Relaxed crystal structures

CsReF6 (P-1), relaxed in r2SCAN:
{"group": "P-1", "cell": {"a": 5.162, "b": 5.238, "c": 5.412, "alpha": 96.98, "beta": 95.12, "gamma": 96.98}, "sites": [["Cs", "1a", 0, 0, 0], ["Re", "1h", 0.5, 0.5, 0.5], ["F", "2i", 0.199, 0.5863, 0.326], ["F", "2i", 0.3028, 0.1961, 0.5678], ["F", "2i", 0.4272, 0.6959, 0.8059]]}

BaHfF6 (P42/mcm), relaxed in r2SCAN:
{"group": "P4_2/mcm", "cell": {"a": 5.367, "c": 9.437}, "sites": [["Ba", "2d", 0.5, 0.5, 0.25], ["Hf", "2a", 0, 0, 0], ["F", "4i", 0.2674, 0.2674, 0], ["F", "8o", 0.1899, 0.1899, 0.354]]}

CaHfF6 (P-31c), relaxed in r2SCAN:
{"group": "P-31c", "cell": {"a": 5.406, "c": 10.213}, "sites": [["Ca", "2b", 0, 0, 0], ["Hf", "2c", "1/3", "2/3", 0.25], ["F", "12i", 0.3048, 0.3547, 0.1337]]}

CaHfF6 (P-31c), relaxed in r2SCAN:
{"group": "P-31c", "cell": {"a": 5.54, "c": 10.202}, "sites": [["Hf", "2b", 0, 0, 0], ["Ca", "2c", "1/3", "2/3", 0.25], ["F", "12i", 0.2649, 0.3158, 0.1146]]}
